Relaxed structures from a DFT study of MoO2Cl2 adsorbed on bare NiSi(010), in the setting Pnma, whose b is the shortest axis

They can include metastable forms and reference structures, such as a clean host or a free molecule. Learned potentials proposed many of the starting structures, and made any amorphous part.

A slab (Cl2MoNi40O2Si40), relaxed in r2SCAN+rVV10 with the first 32 atoms held:
85
Lattice="10.1792 0 0 0 11.0949 0 0 0 28" pbc="T T F"
Si 4.181 0.468 5
Si 9.271 0.468 5
Si 1.636 2.305 5
Si 6.726 2.305 5
Ni 5.048 3.819 5
Ni 10.138 3.819 5
Ni 2.503 4.502 5
Ni 7.593 4.502 5
Si 4.181 6.016 5
Si 9.271 6.016 5
Si 1.636 7.853 5
Si 6.726 7.853 5
Ni 5.048 9.367 5
Ni 10.138 9.367 5
Ni 2.503 10.049 5
Ni 7.593 10.049 5
Ni 2.586 1.046 6.674
Ni 7.676 1.046 6.674
Ni 0.041 1.728 6.674
Ni 5.131 1.728 6.674
Si 3.453 3.242 6.674
Si 8.543 3.242 6.674
Si 0.908 5.079 6.674
Si 5.998 5.079 6.674
Ni 2.586 6.593 6.674
Ni 7.676 6.593 6.674
Ni 0.041 7.276 6.674
Ni 5.131 7.276 6.674
Si 3.453 8.79 6.674
Si 8.543 8.79 6.674
Si 0.908 10.627 6.674
Si 5.998 10.627 6.674
Si 9.26 5.772 8.147
Si 1.637 8.069 8.142
Si 6.701 8.075 8.139
Si 4.155 5.797 8.162
Ni 7.577 10.174 8.337
Si 4.178 0.615 8.45
Si 9.276 0.587 8.422
Si 1.609 2.185 8.42
Si 6.726 2.201 8.419
Ni 5.029 3.695 8.391
Ni 2.434 4.366 8.403
Ni 7.545 4.371 8.376
Ni 5.006 9.517 8.399
Ni 10.103 9.495 8.354
Ni 2.495 10.171 8.358
Ni 10.087 3.671 8.46
Ni 2.541 6.615 9.524
Ni 7.662 6.633 9.489
Ni 0.018 7.259 9.458
Ni 5.101 7.261 9.527
Si 8.497 8.713 9.833
Si 5.967 5.186 9.86
Si 3.379 8.687 9.877
Si 0.791 5.182 9.968
Ni 2.562 1.11 10.211
Ni 7.693 1.128 10.188
Si 3.454 3.278 10.219
Si 0.973 10.546 10.176
Si 6.13 10.593 10.199
Ni 0.018 1.575 10.284
Ni 5.129 1.694 10.325
Si 8.893 3.439 10.511
Ni 2.496 4.98 11.42
Ni 7.538 5.083 11.441
Ni 5.021 8.926 11.404
Ni 10.123 8.86 11.394
Si 4.272 6.429 11.52
Si 9.235 6.711 11.481
Si 1.68 7.34 11.548
Si 6.724 7.369 11.507
Si 4.118 11.057 11.527
Ni 5.002 4.2 11.554
Ni 7.526 9.545 11.607
Ni 2.428 9.599 11.617
Si 6.773 2.807 11.657
Si 1.446 2.864 11.689
Si 9.251 10.983 11.68
Ni 10.141 4.727 12.017
O 7.569 2.373 13.047
Mo 9.493 2.396 13.024
O 9.572 0.511 13.18
Cl 1.864 2.119 13.682
Cl 9.718 4.42 14.242

A slab (Cl2MoNi40O2Si40), relaxed in r2SCAN+rVV10 with the first 32 atoms held:
85
Lattice="10.1792 0 0 0 11.0949 0 0 0 28" pbc="T T F"
Si 4.181 0.468 5
Si 9.271 0.468 5
Si 1.636 2.305 5
Si 6.726 2.305 5
Ni 5.048 3.819 5
Ni 10.138 3.819 5
Ni 2.503 4.502 5
Ni 7.593 4.502 5
Si 4.181 6.016 5
Si 9.271 6.016 5
Si 1.636 7.853 5
Si 6.726 7.853 5
Ni 5.048 9.367 5
Ni 10.138 9.367 5
Ni 2.503 10.049 5
Ni 7.593 10.049 5
Ni 2.586 1.046 6.674
Ni 7.676 1.046 6.674
Ni 0.041 1.728 6.674
Ni 5.131 1.728 6.674
Si 3.453 3.242 6.674
Si 8.543 3.242 6.674
Si 0.908 5.079 6.674
Si 5.998 5.079 6.674
Ni 2.586 6.593 6.674
Ni 7.676 6.593 6.674
Ni 0.041 7.276 6.674
Ni 5.131 7.276 6.674
Si 3.453 8.79 6.674
Si 8.543 8.79 6.674
Si 0.908 10.627 6.674
Si 5.998 10.627 6.674
Si 4.159 5.829 8.193
Si 9.274 5.828 8.176
Si 1.647 8.033 8.18
Si 6.714 8.042 8.176
Ni 10.106 9.469 8.342
Ni 7.576 10.148 8.343
Si 9.275 0.556 8.403
Si 1.613 2.196 8.42
Si 6.709 2.226 8.393
Ni 5.022 3.712 8.391
Ni 10.12 3.721 8.355
Ni 2.456 4.369 8.421
Ni 7.559 4.404 8.357
Ni 5.013 9.485 8.382
Ni 2.487 10.157 8.384
Si 4.183 0.589 8.451
Ni 2.557 6.598 9.616
Ni 7.673 6.626 9.565
Ni 0.039 7.265 9.553
Ni 5.118 7.255 9.603
Si 5.975 5.166 9.893
Si 3.408 8.693 9.905
Si 8.522 8.723 9.895
Si 0.818 5.145 9.975
Ni 7.679 1.107 10.101
Ni 2.53 1.081 10.221
Ni 10.162 1.669 10.211
Si 3.48 3.247 10.231
Si 8.662 3.397 10.196
Si 0.877 10.565 10.179
Si 6.117 10.573 10.19
Ni 5.149 1.678 10.308
Ni 2.484 4.873 11.467
Ni 7.544 5.017 11.48
Si 9.31 6.547 11.516
Ni 10.1 8.89 11.512
Ni 5.031 8.954 11.454
Si 4.138 0.009 11.559
Ni 5.052 4.121 11.584
Si 4.282 6.341 11.553
Si 6.776 7.411 11.559
Si 1.753 7.468 11.58
Ni 7.55 9.621 11.63
Ni 2.418 9.708 11.566
Si 9.224 0.043 11.741
Si 1.5 2.693 11.706
Si 6.846 2.712 11.706
Ni 10.03 4.33 11.818
O 7.741 2.15 13.008
O 1.226 1.902 13.171
Mo 9.549 1.862 13.463
Cl 9.653 4.235 14.043
Cl 9.378 0.811 15.454

A slab (Cl2MoNi40O2Si40), relaxed in r2SCAN+rVV10 with the first 32 atoms held:
85
Lattice="10.1792 0 0 0 11.0949 0 0 0 28" pbc="T T F"
Si 4.181 0.468 5
Si 9.271 0.468 5
Si 1.636 2.305 5
Si 6.726 2.305 5
Ni 5.048 3.819 5
Ni 10.138 3.819 5
Ni 2.503 4.502 5
Ni 7.593 4.502 5
Si 4.181 6.016 5
Si 9.271 6.016 5
Si 1.636 7.853 5
Si 6.726 7.853 5
Ni 5.048 9.367 5
Ni 10.138 9.367 5
Ni 2.503 10.049 5
Ni 7.593 10.049 5
Ni 2.586 1.046 6.674
Ni 7.676 1.046 6.674
Ni 0.041 1.728 6.674
Ni 5.131 1.728 6.674
Si 3.453 3.242 6.674
Si 8.543 3.242 6.674
Si 0.908 5.079 6.674
Si 5.998 5.079 6.674
Ni 2.586 6.593 6.674
Ni 7.676 6.593 6.674
Ni 0.041 7.276 6.674
Ni 5.131 7.276 6.674
Si 3.453 8.79 6.674
Si 8.543 8.79 6.674
Si 0.908 10.627 6.674
Si 5.998 10.627 6.674
Si 4.136 5.811 8.184
Si 9.244 5.814 8.169
Si 1.616 8.049 8.181
Si 6.682 8.062 8.181
Si 4.181 0.589 8.379
Si 9.287 0.583 8.416
Si 1.61 2.188 8.393
Si 6.736 2.176 8.418
Ni 5.027 3.671 8.357
Ni 10.11 3.691 8.369
Ni 2.457 4.347 8.427
Ni 7.569 4.351 8.415
Ni 5.009 9.519 8.431
Ni 10.119 9.509 8.404
Ni 2.482 10.184 8.383
Ni 7.562 10.194 8.376
Ni 0.012 7.235 9.549
Ni 2.532 6.609 9.595
Ni 7.644 6.629 9.563
Ni 5.106 7.219 9.598
Si 5.933 5.13 9.81
Si 3.393 8.676 9.82
Si 8.491 8.718 9.804
Si 0.807 5.118 9.9
Ni 2.622 1.221 10.179
Ni 7.753 1.196 10.222
Ni 5.186 1.522 10.222
Ni 0.071 1.549 10.281
Si 8.859 3.4 10.34
Si 3.819 3.372 10.404
Si 1.202 10.492 10.418
Si 6.46 10.466 10.52
Si 3.943 10.838 11.287
Ni 2.494 4.897 11.4
Ni 7.557 4.925 11.363
Ni 5.056 8.911 11.413
Ni 10.117 8.897 11.402
Si 1.513 2.845 11.593
Si 6.446 2.893 11.621
Si 8.894 6.852 11.597
Si 9.025 10.876 11.644
Si 1.219 6.937 11.68
Si 3.761 6.874 11.709
Si 6.312 6.925 11.715
Ni 5.041 4.896 11.81
Ni 2.499 8.922 11.817
Ni 7.608 8.862 11.83
Ni 10.119 4.797 11.97
Mo 8.986 2.377 12.71
O 9.185 0.54 13.119
O 7.108 2.462 13.086
Cl 1.536 2.007 13.55
Cl 9.413 4.259 14.08

A slab (Cl2MoNi40O2Si40), relaxed in r2SCAN+rVV10 with the first 32 atoms held:
85
Lattice="10.1792 0 0 0 11.0949 0 0 0 28" pbc="T T F"
Si 4.181 0.468 5
Si 9.271 0.468 5
Si 1.636 2.305 5
Si 6.726 2.305 5
Ni 5.048 3.819 5
Ni 10.138 3.819 5
Ni 2.503 4.502 5
Ni 7.593 4.502 5
Si 4.181 6.016 5
Si 9.271 6.016 5
Si 1.636 7.853 5
Si 6.726 7.853 5
Ni 5.048 9.367 5
Ni 10.138 9.367 5
Ni 2.503 10.049 5
Ni 7.593 10.049 5
Ni 2.586 1.046 6.674
Ni 7.676 1.046 6.674
Ni 0.041 1.728 6.674
Ni 5.131 1.728 6.674
Si 3.453 3.242 6.674
Si 8.543 3.242 6.674
Si 0.908 5.079 6.674
Si 5.998 5.079 6.674
Ni 2.586 6.593 6.674
Ni 7.676 6.593 6.674
Ni 0.041 7.276 6.674
Ni 5.131 7.276 6.674
Si 3.453 8.79 6.674
Si 8.543 8.79 6.674
Si 0.908 10.627 6.674
Si 5.998 10.627 6.674
Si 4.174 5.822 8.177
Si 9.265 5.824 8.174
Si 1.617 8.048 8.171
Si 6.726 8.054 8.172
Si 4.188 0.581 8.426
Si 9.259 0.588 8.437
Si 1.616 2.208 8.403
Si 6.715 2.186 8.432
Ni 5.03 3.704 8.389
Ni 10.109 3.708 8.387
Ni 2.461 4.383 8.382
Ni 7.556 4.376 8.384
Ni 5.014 9.482 8.363
Ni 10.086 9.488 8.375
Ni 2.495 10.157 8.362
Ni 7.574 10.165 8.371
Ni 2.572 6.623 9.568
Ni 7.67 6.63 9.555
Ni 0.005 7.269 9.576
Ni 5.125 7.262 9.57
Si 0.865 5.186 9.888
Si 5.971 5.177 9.886
Si 3.413 8.697 9.89
Si 8.462 8.749 9.968
Ni 2.557 1.082 10.173
Si 3.47 3.276 10.205
Si 8.552 3.284 10.211
Si 6.128 10.49 10.197
Si 0.949 10.555 10.159
Ni 7.642 1.102 10.263
Ni 0.024 1.676 10.274
Ni 5.116 1.668 10.282
Ni 2.455 4.953 11.451
Ni 7.563 4.981 11.465
Si 4.23 6.449 11.549
Si 6.775 7.354 11.529
Ni 5.01 8.89 11.475
Ni 10.123 8.909 11.473
Si 4.132 11.08 11.527
Ni 4.964 4.231 11.574
Ni 10.075 4.191 11.572
Si 9.384 6.424 11.562
Si 1.723 7.425 11.564
Ni 2.431 9.66 11.597
Si 9.325 0.014 11.689
Si 1.599 2.71 11.724
Si 6.653 2.764 11.739
Ni 7.514 9.588 11.861
O 6.958 2.155 13.27
Mo 7.856 0.527 13.467
O 6.793 10.233 13.509
Cl 2.035 2.043 13.652
Cl 9.263 0.558 15.223

A slab (Cl2MoNi40O2Si40), relaxed in rev-vdW-DF2 with the first 32 atoms held:
85
Lattice="10.2708 0 0 0 11.1947 0 0 0 28.252" pbc="T T F"
Si 4.219 0.472 5.045
Si 9.354 0.472 5.045
Si 1.651 2.326 5.045
Si 6.787 2.326 5.045
Ni 5.093 3.853 5.045
Ni 10.229 3.853 5.045
Ni 2.526 4.543 5.045
Ni 7.661 4.543 5.045
Si 4.219 6.07 5.045
Si 9.354 6.07 5.045
Si 1.651 7.924 5.045
Si 6.787 7.924 5.045
Ni 5.093 9.451 5.045
Ni 10.229 9.451 5.045
Ni 2.526 10.139 5.045
Ni 7.661 10.139 5.045
Ni 2.609 1.055 6.734
Ni 7.745 1.055 6.734
Ni 0.041 1.744 6.734
Ni 5.177 1.744 6.734
Si 3.484 3.271 6.734
Si 8.62 3.271 6.734
Si 0.916 5.125 6.734
Si 6.052 5.125 6.734
Ni 2.609 6.652 6.734
Ni 7.745 6.652 6.734
Ni 0.041 7.341 6.734
Ni 5.177 7.341 6.734
Si 3.484 8.869 6.734
Si 8.62 8.869 6.734
Si 0.916 10.723 6.734
Si 6.052 10.723 6.734
Si 9.335 5.839 8.224
Si 4.182 5.864 8.246
Si 1.646 8.13 8.223
Si 6.752 8.129 8.222
Ni 10.193 9.58 8.421
Ni 2.514 10.258 8.431
Ni 7.639 10.257 8.413
Si 4.201 0.619 8.523
Si 9.341 0.59 8.492
Si 1.607 2.203 8.493
Si 6.776 2.219 8.498
Ni 5.073 3.733 8.461
Ni 10.177 3.713 8.527
Ni 2.455 4.405 8.476
Ni 7.622 4.406 8.456
Ni 5.05 9.595 8.456
Ni 2.564 6.683 9.636
Ni 7.731 6.694 9.6
Ni 0.017 7.323 9.554
Ni 5.147 7.319 9.643
Si 6.028 5.222 9.94
Si 8.585 8.793 9.917
Si 3.43 8.779 9.959
Si 0.814 5.225 10.052
Ni 2.575 1.12 10.297
Ni 7.752 1.126 10.28
Si 3.489 3.312 10.301
Si 0.976 10.634 10.258
Si 6.156 10.684 10.268
Ni 0.003 1.586 10.374
Ni 5.169 1.705 10.412
Si 8.923 3.459 10.549
Ni 2.518 5.015 11.539
Ni 10.216 8.927 11.514
Ni 5.062 9.025 11.527
Ni 7.601 5.123 11.554
Si 9.357 6.732 11.598
Si 6.804 7.463 11.641
Si 4.157 -0.001 11.674
Ni 5.052 4.222 11.653
Si 4.337 6.453 11.661
Si 1.758 7.468 11.682
Ni 2.461 9.724 11.702
Ni 7.581 9.658 11.684
Si 6.823 2.816 11.76
Si 1.457 2.864 11.777
Si 9.323 11.077 11.769
Ni 10.216 4.704 12.088
Mo 9.564 2.387 13.133
O 7.643 2.378 13.158
O 9.657 0.499 13.287
Cl 1.851 2.122 13.797
Cl 9.783 4.424 14.334

A slab (Cl2MoNi40O2Si40), relaxed in vdW-DF2 with the first 32 atoms held:
85
Lattice="10.5823 0 0 0 11.5342 0 0 0 29.1088" pbc="T T F"
Si 4.347 0.486 5.198
Si 9.638 0.486 5.198
Si 1.701 2.396 5.198
Si 6.992 2.396 5.198
Ni 5.248 3.97 5.198
Ni 10.54 3.97 5.198
Ni 2.602 4.68 5.198
Ni 7.894 4.68 5.198
Si 4.347 6.254 5.198
Si 9.638 6.254 5.198
Si 1.701 8.164 5.198
Si 6.992 8.164 5.198
Ni 5.248 9.738 5.198
Ni 10.54 9.738 5.198
Ni 2.602 10.447 5.198
Ni 7.894 10.447 5.198
Ni 2.688 1.087 6.938
Ni 7.98 1.087 6.938
Ni 0.043 1.796 6.938
Ni 5.334 1.796 6.938
Si 3.59 3.37 6.938
Si 8.881 3.37 6.938
Si 0.944 5.28 6.938
Si 6.236 5.28 6.938
Ni 2.688 6.854 6.938
Ni 7.98 6.854 6.938
Ni 0.043 7.564 6.938
Ni 5.334 7.564 6.938
Si 3.59 9.138 6.938
Si 8.881 9.138 6.938
Si 0.944 11.048 6.938
Si 6.236 11.048 6.938
Si 9.615 6.044 8.48
Si 4.297 6.11 8.543
Si 1.719 8.318 8.513
Si 6.948 8.334 8.492
Ni 7.853 4.576 8.642
Si 4.314 0.58 8.748
Si 9.617 0.559 8.716
Si 1.641 2.325 8.725
Si 6.96 2.358 8.678
Ni 5.246 3.923 8.68
Ni 2.568 4.557 8.729
Ni 5.243 9.875 8.705
Ni 10.541 9.861 8.67
Ni 2.618 10.498 8.656
Ni 7.894 10.51 8.65
Ni 10.509 3.896 8.795
Ni 7.972 6.917 9.928
Ni 0.024 7.525 9.855
Ni 2.656 6.915 10.098
Ni 5.315 7.522 10.055
Si 6.257 5.393 10.238
Si 8.896 9.026 10.202
Si 3.595 9.053 10.263
Si 0.868 5.412 10.392
Ni 2.641 1.158 10.545
Ni 7.975 1.222 10.465
Si 3.621 3.329 10.546
Si 0.983 10.981 10.547
Si 6.38 11.075 10.543
Ni 10.556 1.592 10.652
Ni 5.35 1.744 10.662
Si 9.247 3.537 10.902
Ni 2.617 4.924 11.812
Ni 5.281 9.486 11.822
Ni 5.251 4.25 11.914
Ni 7.859 5.29 11.896
Ni 10.569 9.183 11.867
Ni 2.626 10.226 11.927
Si 9.729 6.903 11.972
Si 6.956 7.703 12.03
Ni 7.836 9.949 11.961
Si 4.364 0.134 12.063
Si 7.094 2.898 12.082
Si 4.431 6.463 12.055
Si 9.614 11.367 12.121
Si 1.506 2.852 12.185
Si 2.025 7.997 12.155
Ni 10.544 4.801 12.432
O 7.947 2.448 13.46
O 9.952 0.499 13.616
Mo 9.916 2.436 13.56
Cl 1.968 2.106 14.258
Cl 10.107 4.508 14.808
